Relaxed structures: Cd2SiS4

A uniaxial stress strained Cd2SiS4 along [100]. Positive strain is tensile. Indices refer to the conventional cell of the ordered crystal (I-42m). The atoms and the rest of the lattice relaxed, so that the only stress is the imposed one.

Cd2SiS4 (I-42m), relaxed in vdW-DF3-opt1 (Quantum ESPRESSO):
{"group": "I-42m", "cell": {"a": 5.861, "c": 9.771}, "sites": [["Cd", "4d", 0, 0.5, 0.25], ["S", "8i", 0.2287, 0.2287, 0.8978], ["Si", "2a", 0, 0, 0]]}

Cd2SiS4 (I-42m), +1% uniaxial strain along [100], relaxed in r2SCAN (our DFT code):
{"group": "I222", "cell": {"a": 5.976, "b": 6.037, "c": 9.64}, "sites": [["Cd", "4j", 0, 0.5, 0.2484], ["S", "8k", 0.2202, 0.2186, 0.1069], ["Si", "2a", 0, 0, 0]]}

Cd2SiS4 (I-42m), +1% uniaxial strain along [100], relaxed in PBEsol (our DFT code):
{"group": "I222", "cell": {"a": 5.874, "b": 5.936, "c": 9.64}, "sites": [["Cd", "4j", 0, 0.5, 0.2484], ["S", "8k", 0.226, 0.2242, 0.1048], ["Si", "2a", 0, 0, 0]]}

Cd2SiS4 (I-42m), +1% uniaxial strain along [100], relaxed in LDA (VASP):
{"group": "I222", "cell": {"a": 5.782, "b": 5.842, "c": 9.591}, "sites": [["Cd", "4j", 0, 0.5, 0.2484], ["S", "8k", 0.2301, 0.2283, 0.1029], ["Si", "2a", 0, 0, 0]]}

Cd2SiS4 (I-42m), +1% uniaxial strain along [100], relaxed in vdW-DF3-opt1 (Quantum ESPRESSO):
{"group": "I222", "cell": {"a": 5.859, "b": 5.92, "c": 9.705}, "sites": [["Cd", "4j", 0, 0.5, 0.2483], ["S", "8k", 0.2288, 0.2269, 0.1025], ["Si", "2a", 0, 0, 0]]}

Cd2SiS4 (I-42m), +2% uniaxial strain along [100], relaxed in r2SCAN (our DFT code):
{"group": "I222", "cell": {"a": 5.973, "b": 6.097, "c": 9.576}, "sites": [["Cd", "4j", 0, 0.5, 0.2467], ["S", "8k", 0.2202, 0.217, 0.1073], ["Si", "2a", 0, 0, 0]]}

Cd2SiS4 (I-42m), +2% uniaxial strain along [100], relaxed in PBEsol (our DFT code):
{"group": "I222", "cell": {"a": 5.872, "b": 5.995, "c": 9.577}, "sites": [["Cd", "4j", 0, 0.5, 0.2468], ["S", "8k", 0.226, 0.2225, 0.1052], ["Si", "2a", 0, 0, 0]]}

Cd2SiS4 (I-42m), +2% uniaxial strain along [100], relaxed in LDA (VASP):
{"group": "I222", "cell": {"a": 5.78, "b": 5.9, "c": 9.529}, "sites": [["Cd", "4j", 0, 0.5, 0.2467], ["S", "8k", 0.2302, 0.2265, 0.1033], ["Si", "2a", 0, 0, 0]]}

Cd2SiS4 (I-42m), +2% uniaxial strain along [100], relaxed in vdW-DF3-opt1 (Quantum ESPRESSO):
{"group": "I222", "cell": {"a": 5.858, "b": 5.979, "c": 9.64}, "sites": [["Cd", "4j", 0, 0.5, 0.2466], ["S", "8k", 0.2289, 0.2252, 0.1028], ["Si", "2a", 0, 0, 0]]}

Cd2SiS4 (I-42m), +3% uniaxial strain along [100], relaxed in r2SCAN (our DFT code):
{"group": "I222", "cell": {"a": 5.975, "b": 6.157, "c": 9.509}, "sites": [["Cd", "4j", 0, 0.5, 0.2452], ["S", "8k", 0.22, 0.2154, 0.1078], ["Si", "2a", 0, 0, 0]]}

Cd2SiS4 (I-42m), +3% uniaxial strain along [100], relaxed in PBEsol (our DFT code):
{"group": "I222", "cell": {"a": 5.87, "b": 6.053, "c": 9.515}, "sites": [["Cd", "4j", 0, 0.5, 0.2452], ["S", "8k", 0.2259, 0.2208, 0.1056], ["Si", "2a", 0, 0, 0]]}

Cd2SiS4 (I-42m), +3% uniaxial strain along [100], relaxed in LDA (VASP):
{"group": "I222", "cell": {"a": 5.78, "b": 5.957, "c": 9.463}, "sites": [["Cd", "4j", 0, 0.5, 0.2452], ["S", "8k", 0.2301, 0.2247, 0.1037], ["Si", "2a", 0, 0, 0]]}

Cd2SiS4 (I-42m), +3% uniaxial strain along [100], relaxed in vdW-DF3-opt1 (Quantum ESPRESSO):
{"group": "I222", "cell": {"a": 5.856, "b": 6.038, "c": 9.575}, "sites": [["Cd", "4j", 0, 0.5, 0.2449], ["S", "8k", 0.2289, 0.2234, 0.1032], ["Si", "2a", 0, 0, 0]]}

Cd2SiS4 (I-42m), +3% uniaxial strain along [100], other dimensions held, relaxed in r2SCAN (our DFT code):
{"group": "I222", "cell": {"a": 5.978, "b": 6.157, "c": 9.706}, "sites": [["Cd", "4j", 0, 0.5, 0.2457], ["S", "8k", 0.2183, 0.2141, 0.1088], ["Si", "2a", 0, 0, 0]]}

Cd2SiS4 (I-42m), +3% uniaxial strain along [100], other dimensions held, relaxed in PBEsol (our DFT code):
{"group": "I222", "cell": {"a": 5.877, "b": 6.053, "c": 9.702}, "sites": [["Cd", "4j", 0, 0.5, 0.2457], ["S", "8k", 0.224, 0.2194, 0.1068], ["Si", "2a", 0, 0, 0]]}

Cd2SiS4 (I-42m), +3% uniaxial strain along [100], other dimensions held, relaxed in LDA (VASP):
{"group": "I222", "cell": {"a": 5.784, "b": 5.957, "c": 9.656}, "sites": [["Cd", "4j", 0, 0.5, 0.2456], ["S", "8k", 0.2281, 0.2232, 0.105], ["Si", "2a", 0, 0, 0]]}

Cd2SiS4 (I-42m), +3% uniaxial strain along [100], other dimensions held, relaxed in vdW-DF3-opt1 (Quantum ESPRESSO):
{"group": "I222", "cell": {"a": 5.862, "b": 6.038, "c": 9.769}, "sites": [["Cd", "4j", 0, 0.5, 0.2453], ["S", "8k", 0.2271, 0.2219, 0.1044], ["Si", "2a", 0, 0, 0]]}
